Relaxed structures: GaN/In0.125Al0.875N on ZnO(0001)

Each layer is strained to the substrate's lattice, and an alloy is one quasirandom cell.

A superlattice of the two layers (Al20Ga24In4N48), relaxed in r2SCAN:
96
Lattice="6.456 0 0 -3.228 5.5911 0 0 0 30.4329" pbc="T T T"
N 1.628 0.913 0.643
N 4.828 0.913 0.643
N 3.228 3.726 0.604
N 0 3.725 0.857
Ga 0 1.828 1.287
Ga 3.228 1.863 1.263
Ga -1.638 4.66 1.316
Ga 1.638 4.66 1.316
N 3.228 1.863 3.234
N 0 1.842 3.252
N -1.629 4.658 3.269
N 1.629 4.658 3.269
Ga 0 3.718 3.83
Ga 1.616 0.929 3.858
Ga 4.84 0.93 3.858
Ga 3.228 3.718 3.873
N 1.617 0.93 5.817
N 4.839 0.93 5.817
N 0 3.722 5.801
N 3.228 3.72 5.828
Ga 0 1.862 6.412
Ga 3.228 1.858 6.427
Ga -1.609 4.655 6.414
Ga 1.61 4.655 6.414
N 0 1.863 8.373
N 3.228 1.86 8.384
N -1.611 4.658 8.375
N 1.611 4.658 8.375
Ga 1.61 0.93 8.979
Ga 4.846 0.93 8.979
Ga 0 3.724 8.979
Ga 3.228 3.728 8.969
N 1.609 0.933 10.941
N 4.847 0.933 10.941
N 0 3.725 10.94
N 3.228 3.731 10.924
Ga 3.228 1.871 11.521
Ga -1.617 4.657 11.532
Ga 1.617 4.657 11.533
Ga 0 1.867 11.559
N 0 1.871 13.539
N 3.228 1.879 13.469
N -1.621 4.656 13.489
N 1.621 4.656 13.489
Ga 1.642 0.926 14.085
Ga 4.814 0.926 14.085
Ga 3.228 3.724 14.117
Ga 0 3.759 14.11
N 1.757 0.867 16.026
N 4.699 0.867 16.026
N 3.228 3.723 16.097
N 0 3.886 16.076
In 0 1.846 16.631
Al -1.626 4.685 16.637
Al 1.626 4.685 16.637
Al 3.228 1.855 16.669
N -1.746 4.751 18.526
N 1.746 4.751 18.526
N 3.228 1.866 18.606
N 0 1.723 18.753
Al 1.616 0.922 19.222
Al 4.84 0.922 19.222
In 0 3.771 19.201
Al 3.228 3.751 19.158
N 1.625 0.917 21.127
N 4.831 0.917 21.127
N 3.228 3.731 21.075
N 0 3.729 21.327
Al 0 1.84 21.712
Al 3.228 1.87 21.662
Al -1.635 4.659 21.719
Al 1.635 4.659 21.719
N 3.228 1.88 23.544
N 0 1.849 23.616
N -1.64 4.66 23.592
N 1.64 4.66 23.592
Al 1.642 0.925 24.117
Al 4.814 0.926 24.117
Al 0 3.754 24.104
Al 3.228 3.72 24.157
N 1.757 0.869 25.982
N 4.699 0.869 25.982
N 0 3.882 26.003
N 3.228 3.716 26.052
In 0 1.851 26.595
Al 3.228 1.852 26.633
Al -1.621 4.682 26.589
Al 1.62 4.682 26.589
N -1.743 4.745 28.483
N 1.743 4.744 28.483
N 3.228 1.863 28.565
N 0 1.721 28.71
Al 3.228 3.747 29.109
Al 1.619 0.918 29.171
Al 4.838 0.918 29.171
In 0 3.768 29.174

A superlattice of the two layers (Al21Ga24In3N48), relaxed in r2SCAN:
96
Lattice="6.456 0 0 -3.228 5.5911 0 0 0 30.4329" pbc="T T T"
N 3.228 1.86 0.639
N 0 1.839 0.653
N -1.629 4.656 0.674
N 1.629 4.656 0.674
Ga 1.616 0.927 1.279
Ga 4.84 0.927 1.279
Ga 0 3.715 1.252
Ga 3.228 3.715 1.293
N 1.616 0.926 3.242
N 4.84 0.926 3.242
N 0 3.719 3.227
N 3.228 3.716 3.25
Ga 0 1.859 3.843
Ga -1.611 4.651 3.843
Ga 1.611 4.651 3.843
Ga 3.228 1.855 3.855
N 0 1.859 5.809
N 3.228 1.857 5.817
N -1.613 4.653 5.809
N 1.613 4.653 5.809
Ga 1.612 0.925 6.417
Ga 4.844 0.925 6.417
Ga 0 3.722 6.417
Ga 3.228 3.724 6.416
N 1.612 0.927 8.382
N 4.844 0.927 8.382
N 0 3.724 8.381
N 3.228 3.726 8.381
Ga 0 1.862 8.989
Ga 3.228 1.86 8.978
Ga -1.613 4.655 8.989
Ga 1.613 4.655 8.989
N 3.228 1.862 10.937
N 0 1.865 10.955
N -1.611 4.656 10.955
N 1.611 4.656 10.955
Ga 1.619 0.934 11.548
Ga 4.837 0.934 11.548
Ga 0 3.726 11.574
Ga 3.228 3.72 11.551
N 1.624 0.938 13.507
N 4.832 0.938 13.507
N 3.228 3.716 13.509
N 0 3.727 13.557
Ga 0 1.837 14.118
Ga -1.637 4.674 14.118
Ga 1.637 4.674 14.118
Ga 3.228 1.863 14.154
N 0 1.711 16.069
N 3.228 1.865 16.148
N -1.746 4.74 16.07
N 1.746 4.74 16.07
Al 1.6 0.928 16.69
Al 4.857 0.928 16.69
In 0 3.729 16.671
Al 3.228 3.746 16.682
N 1.607 0.936 18.606
N 4.849 0.936 18.606
N 3.228 3.738 18.588
N 0 3.73 18.808
Al 3.228 1.875 19.147
Al 0 1.854 19.231
Al -1.634 4.67 19.206
Al 1.634 4.67 19.206
N 3.228 1.881 21.039
N 0 1.858 21.131
N -1.636 4.67 21.087
N 1.636 4.67 21.087
Al 1.645 0.931 21.626
Al 4.811 0.931 21.626
Al 0 3.764 21.615
Al 3.228 3.726 21.653
N 1.758 0.874 23.495
N 4.699 0.874 23.495
N 0 3.887 23.519
N 3.228 3.72 23.557
In 0 1.854 24.113
Al -1.623 4.687 24.106
Al 1.623 4.687 24.106
Al 3.228 1.858 24.152
N -1.747 4.748 26.003
N 1.747 4.748 26.003
N 3.228 1.866 26.092
N 0 1.722 26.237
Al 3.228 3.75 26.649
Al 1.618 0.918 26.705
Al 4.838 0.918 26.705
In 0 3.772 26.686
N 1.628 0.91 28.616
N 4.828 0.91 28.616
N 3.228 3.726 28.581
N 0 3.726 28.81
Al 0 1.834 29.188
Al 3.228 1.858 29.167
Al -1.628 4.657 29.221
Al 1.628 4.657 29.221
